Relaxed point defects in Te4Sc3 (Cmmm)

Each is one defect in a periodic cell, named by the atoms that it adds and removes. Nearby atoms may have rearranged, and its site needn't be the most stable one. Unless it was free, the lattice is the bulk crystal's, which may come from another functional.

One interstitial H atom (HSc15Te20), relaxed in r2SCAN+rVV10 with the lattice free:
36
Lattice="-8.3856 0.0433 -4.0953 -4.1642 -5.7314 8.1923 -8.388 0.0454 16.3858" pbc="T T T"
Te -6.21 0.006 -0.058
Te -10.472 0.024 0.004
Te -2.014 -0.109 0.096
Sc -4.183 -0.029 2.046
Te -8.319 -2.785 2.081
Sc -10.452 -2.857 4.1
Te -6.275 -0.065 4.088
Te -10.512 0.052 4.08
Sc -6.355 -3.034 4.39
Sc -8.136 -5.503 6.14
H -6.585 -4.075 6.134
Te -4.042 -2.957 6.117
Te -12.627 -2.904 6.089
Sc -12.598 0.026 6.131
Sc -4.203 -0.009 6.131
Te -8.593 -2.468 6.169
Sc -6.336 -3.031 7.89
Sc -10.536 -2.868 8.199
Te -6.289 -0.061 8.175
Te -10.522 0.041 8.196
Te -12.59 -2.929 10.242
Te -8.357 -2.826 10.184
Sc -12.584 0.044 10.246
Te -10.403 -0.066 12.176
Sc -10.466 -2.926 12.278
Sc -6.293 -2.884 12.27
Sc -14.649 -2.814 12.294
Te -6.29 -0.005 12.29
Te -14.599 0.061 12.347
Te -16.735 -2.753 14.327
Te -12.549 -2.798 14.329
Te -8.378 -2.795 14.336
Sc -10.5 -2.925 16.391
Sc -18.782 -2.813 16.357
Sc -14.623 -2.82 16.387
Te -12.591 -2.922 18.487
